Relaxed structures: amorphous Si0.7Sc0.3O1.59N0.18 on GaN

The learned potential PET-MAD made the insulator by melting and quenching. DFT then relaxed each cell, the stacks only partly.

A periodic stack with two interfaces, and hydrogen caps where the channel is cut (Ga120H18N129O77Sc13Si31), relaxed in r2SCAN:
388
Lattice="9.5674 5.5237 0 -9.5674 5.5237 0 0 0 47.5598" pbc="T T T"
Ga -0.033 5.471 0.01
Ga 6.389 5.506 0.041
Ga -9.431 5.555 0.043
Ga 1.609 2.839 0.146
Ga 3.172 5.504 0.135
Ga 4.74 2.765 0.184
N -4.843 4.606 0.434
N -1.528 10.15 0.548
N -0.051 1.896 0.571
N -1.692 4.625 0.612
N -0.06 7.31 0.627
N 3.095 7.384 0.583
N 6.336 7.369 0.642
N 1.584 4.638 0.744
N 4.792 4.612 0.738
N -6.413 7.327 0.728
N -3.196 7.388 0.693
N 1.574 10.001 0.72
Ga -4.788 4.607 2.538
Ga -3.191 1.844 2.586
Ga -0.018 1.851 2.579
Ga -1.609 4.608 2.569
Ga 4.787 4.607 2.648
Ga -6.379 7.355 2.645
Ga -3.178 7.363 2.612
Ga -0.003 7.36 2.568
Ga 3.165 7.379 2.568
Ga -1.583 10.123 2.561
Ga 1.594 10.1 2.627
Ga 1.591 4.614 2.654
N 0 0 3.237
N -4.784 2.762 3.237
N -1.595 2.762 3.237
N 1.595 2.762 3.237
N 4.784 2.762 3.237
N -6.378 5.524 3.237
N -3.189 5.524 3.237
N 0 5.524 3.237
N 3.189 5.524 3.237
N 6.378 5.524 3.237
N -1.595 8.286 3.237
N 1.595 8.286 3.237
Ga 0 0 5.194
Ga -4.784 2.762 5.194
Ga -1.595 2.762 5.194
Ga 1.595 2.762 5.194
Ga 4.784 2.762 5.194
Ga -6.378 5.524 5.194
Ga -3.189 5.524 5.194
Ga 0 5.524 5.194
Ga 3.189 5.524 5.194
Ga 6.378 5.524 5.194
Ga -1.595 8.286 5.194
Ga 1.595 8.286 5.194
N -3.189 1.841 5.835
N 0 1.841 5.835
N 3.189 1.841 5.835
N -7.973 4.603 5.835
N -4.784 4.603 5.835
N -1.595 4.603 5.835
N 1.595 4.603 5.835
N 4.784 4.603 5.835
N 7.973 4.603 5.835
N -3.189 7.365 5.835
N 0 7.365 5.835
N 3.189 7.365 5.835
Ga -3.189 1.841 7.792
Ga 0 1.841 7.792
Ga 3.189 1.841 7.792
Ga -7.973 4.603 7.792
Ga -4.784 4.603 7.792
Ga -1.595 4.603 7.792
Ga 1.595 4.603 7.792
Ga 4.784 4.603 7.792
Ga 7.973 4.603 7.792
Ga -3.189 7.365 7.792
Ga 0 7.365 7.792
Ga 3.189 7.365 7.792
N 0 0 8.432
N -4.784 2.762 8.432
N -1.595 2.762 8.432
N 1.595 2.762 8.432
N 4.784 2.762 8.432
N -6.378 5.524 8.432
N -3.189 5.524 8.432
N 0 5.524 8.432
N 3.189 5.524 8.432
N 6.378 5.524 8.432
N -1.595 8.286 8.432
N 1.595 8.286 8.432
Ga 0 0 10.389
Ga -4.784 2.762 10.389
Ga -1.595 2.762 10.389
Ga 1.595 2.762 10.389
Ga 4.784 2.762 10.389
Ga -6.378 5.524 10.389
Ga -3.189 5.524 10.389
Ga 0 5.524 10.389
Ga 3.189 5.524 10.389
Ga 6.378 5.524 10.389
Ga -1.595 8.286 10.389
Ga 1.595 8.286 10.389
N -3.189 1.841 11.029
N 0 1.841 11.029
N 3.189 1.841 11.029
N -7.973 4.603 11.029
N -4.784 4.603 11.029
N -1.595 4.603 11.029
N 1.595 4.603 11.029
N 4.784 4.603 11.029
N 7.973 4.603 11.029
N -3.189 7.365 11.029
N 0 7.365 11.029
N 3.189 7.365 11.029
H -3.189 1.841 12.049
H 0 1.841 12.049
H 3.189 1.841 12.049
H -7.973 4.603 12.049
H -1.595 4.603 12.049
H 4.784 4.603 12.049
H -3.189 7.365 12.049
H 0 7.365 12.049
H 3.189 7.365 12.049
H -3.189 1.841 16.009
H 0 1.841 16.009
H 3.189 1.841 16.009
H -7.973 4.603 16.009
H -1.595 4.603 16.009
H 4.784 4.603 16.009
H -3.189 7.365 16.009
H 0 7.365 16.009
H 3.189 7.365 16.009
N -3.189 1.841 17.029
N 0 1.841 17.029
N 3.189 1.841 17.029
N -7.973 4.603 17.029
N -4.784 4.603 17.029
N -1.595 4.603 17.029
N 1.595 4.603 17.029
N 4.784 4.603 17.029
N 7.973 4.603 17.029
N -3.189 7.365 17.029
N 0 7.365 17.029
N 3.189 7.365 17.029
Ga 0 0 17.669
Ga -4.784 2.762 17.669
Ga -1.595 2.762 17.669
Ga 1.595 2.762 17.669
Ga 4.784 2.762 17.669
Ga -6.378 5.524 17.669
Ga -3.189 5.524 17.669
Ga 0 5.524 17.669
Ga 3.189 5.524 17.669
Ga 6.378 5.524 17.669
Ga -1.595 8.286 17.669
Ga 1.595 8.286 17.669
N 0 0 19.626
N -4.784 2.762 19.626
N -1.595 2.762 19.626
N 1.595 2.762 19.626
N 4.784 2.762 19.626
N -6.378 5.524 19.626
N -3.189 5.524 19.626
N 0 5.524 19.626
N 3.189 5.524 19.626
N 6.378 5.524 19.626
N -1.595 8.286 19.626
N 1.595 8.286 19.626
Ga -3.189 1.841 20.266
Ga 0 1.841 20.266
Ga 3.189 1.841 20.266
Ga -7.973 4.603 20.266
Ga -4.784 4.603 20.266
Ga -1.595 4.603 20.266
Ga 1.595 4.603 20.266
Ga 4.784 4.603 20.266
Ga 7.973 4.603 20.266
Ga -3.189 7.365 20.266
Ga 0 7.365 20.266
Ga 3.189 7.365 20.266
N -3.189 1.841 22.223
N 0 1.841 22.223
N 3.189 1.841 22.223
N -7.973 4.603 22.223
N -4.784 4.603 22.223
N -1.595 4.603 22.223
N 1.595 4.603 22.223
N 4.784 4.603 22.223
N 7.973 4.603 22.223
N -3.189 7.365 22.223
N 0 7.365 22.223
N 3.189 7.365 22.223
Ga 0 0 22.863
Ga -4.784 2.762 22.863
Ga -1.595 2.762 22.863
Ga 1.595 2.762 22.863
Ga 4.784 2.762 22.863
Ga -6.378 5.524 22.863
Ga -3.189 5.524 22.863
Ga 0 5.524 22.863
Ga 3.189 5.524 22.863
Ga 6.378 5.524 22.863
Ga -1.595 8.286 22.863
Ga 1.595 8.286 22.863
N 0 0 24.82
N -4.784 2.762 24.82
N -1.595 2.762 24.82
N 1.595 2.762 24.82
N 4.784 2.762 24.82
N -6.378 5.524 24.82
N -3.189 5.524 24.82
N 0 5.524 24.82
N 3.189 5.524 24.82
N 6.378 5.524 24.82
N -1.595 8.286 24.82
N 1.595 8.286 24.82
Ga -0.001 7.36 25.431
Ga 3.19 7.357 25.446
Ga -1.578 10.123 25.421
Ga -0.009 1.837 25.533
Ga -3.194 1.855 25.461
Ga -7.97 4.621 25.517
Ga -4.786 4.612 25.489
Ga -1.593 4.602 25.466
Ga 1.592 4.61 25.466
Ga 4.8 4.607 25.472
Ga -6.386 7.359 25.501
Ga -3.177 7.367 25.457
N 0.016 7.359 27.333
N -1.531 10.103 27.308
N -3.224 1.896 27.397
N -1.592 4.621 27.4
N 1.604 4.634 27.392
N 4.891 4.619 27.43
N 3.197 7.341 27.37
N -3.141 7.374 27.402
N -0.028 1.86 27.544
N 3.175 1.852 27.477
N -7.942 4.641 27.495
N -4.759 4.644 27.462
Ga 1.606 8.263 27.925
Ga -3.136 5.559 28.023
Ga 6.524 5.574 27.958
Ga -4.745 8.302 28.016
Ga -1.539 8.299 27.995
Ga 4.744 8.299 28.025
Ga 1.573 2.833 28.055
Ga 3.249 5.499 28.071
Ga 0.005 5.555 28.057
Ga -1.667 2.837 28.161
Ga -6.335 5.537 28.226
Ga 9.49 5.51 28.223
O 7.73 6.053 29.385
O -0.34 5.629 29.822
O -4.617 7.972 29.793
O 1.388 8.05 29.782
O 4.214 8.347 29.813
O -1.222 8.623 29.765
O 1.492 3.055 29.941
N 3.29 5.336 29.901
N -2.184 3.092 30.035
O -3.18 5.715 30.038
O 0.602 10.54 30.099
N -5.942 5.565 30.247
Si 0.178 8.972 30.492
Si -4.568 6.622 30.643
Si -1.96 1.527 30.661
Si 2.346 4.258 30.762
Si -5.526 3.99 30.978
Si -2.617 4.399 31.038
Sc 2.752 7.075 30.974
Sc 1.496 1.12 31.168
O 6.335 6.422 31.497
O -0.614 1.453 31.571
Sc -0.193 6.182 31.605
O -4.085 4.151 31.744
O 2.996 3.128 31.79
O 1.638 5.376 31.782
N 0.138 8.305 32.049
O 3.062 8.77 31.984
N -4.424 7.03 32.285
N -1.666 4.925 32.359
Si 4.325 2.925 32.692
O 5.195 4.319 32.672
O 7.883 4.627 32.726
Si 6.409 5.342 32.684
O -8.156 6.258 32.987
Si -0.864 8.805 33.282
Sc -0.382 0.961 33.546
Sc -3.151 6.244 33.819
O -1.811 7.651 33.842
Si -1.211 4.286 33.928
O 6.56 6.304 33.99
O -0.706 2.785 34.06
O 3.733 2.841 34.207
O 0.065 5.257 34.457
O -0.199 9.51 34.654
O -2.515 4.675 34.796
Si -5.542 7.575 35.547
O -6.355 6.158 35.623
Si 6.518 6.241 35.597
O -3.964 7.203 35.715
Si 0.503 5.721 35.945
O 6.08 4.775 36.044
O 0.72 7.345 35.969
O 5.642 7.557 36.017
O -1.503 0.973 36.114
Si 0.181 8.86 36.113
O 1.873 4.983 36.458
O 1.417 9.807 36.641
O 1.01 1.398 36.729
O 3.836 3.094 36.8
Si -7.435 5.726 36.757
O -0.697 5.404 36.982
Sc -3.258 8.66 37.045
O -1.109 8.904 37.174
Si -0.557 1.465 37.339
Si -3.877 2.728 37.462
Si 2.919 4.311 37.505
O -2.968 4.101 37.664
O 4.016 5.437 37.917
O -5.283 3.346 38.017
Si -1.313 4.372 38.067
N -0.584 2.891 38.172
O -6.625 5.962 38.161
O 6.145 7.039 38.441
O -0.33 0.364 38.536
Sc -4.669 5.376 38.457
O 2.283 3.598 38.783
O 6.293 4.458 38.828
O -3.323 6.901 38.751
Si 5.246 5.727 38.958
Sc 1.377 1.91 39.084
Sc -1.238 9.762 39.119
O -1.405 5.261 39.434
Si -2.157 6.627 39.946
Sc 3.947 8.245 39.967
O -4.508 4.462 40.287
O 4.557 6.36 40.271
N -1.216 7.962 40.33
O 2.36 9.182 40.467
O -7.81 6.377 40.664
O -0.033 10.053 41.013
Si -8.008 4.873 41.172
O -2.895 6.2 41.347
O 7.146 4.413 41.702
Si -4.051 5.161 41.708
Si -1.116 8.973 41.684
O -5.319 6 42.29
O -3.683 4.061 42.824
O -7.65 4.807 42.777
O -0.695 8.808 43.275
Sc 6.625 4.954 43.45
Si -6.409 5.611 43.413
O -2.245 1.37 43.536
O -0.787 3.803 43.645
O 4.663 5.563 43.735
O -3.782 8.424 43.73
O 1.748 4.519 43.771
O 2.558 1.557 43.921
O -0.176 6.439 43.933
Si -1.355 2.428 44.319
Si 0.265 4.91 44.294
Sc 3.429 3.828 44.409
Si -0.393 7.9 44.637
Sc -3.97 4.085 44.707
O -5.771 4.854 44.673
O -0.055 1.601 44.882
Si -3.413 7.665 45.104
Si 1.512 1.595 45.168
Si 4.759 6.224 45.212
O -3.403 5.984 45.547
O 4.692 7.819 45.615
N -1.821 8.11 45.607
O 0.851 8.314 45.623
O -2.194 2.993 45.66
O 6.159 5.577 45.774
O 2.064 2.916 45.914
O 0.096 4.831 45.902
O 3.474 5.44 45.876
O -4.734 8.238 45.93
O -7.933 5.864 46.2
Ga 1.446 8.243 47.401
Ga -1.69 2.814 47.469
Ga -3.224 5.627 47.473
Ga 4.717 8.217 47.529
Ga -1.607 8.267 47.476
Ga -6.535 5.525 47.551
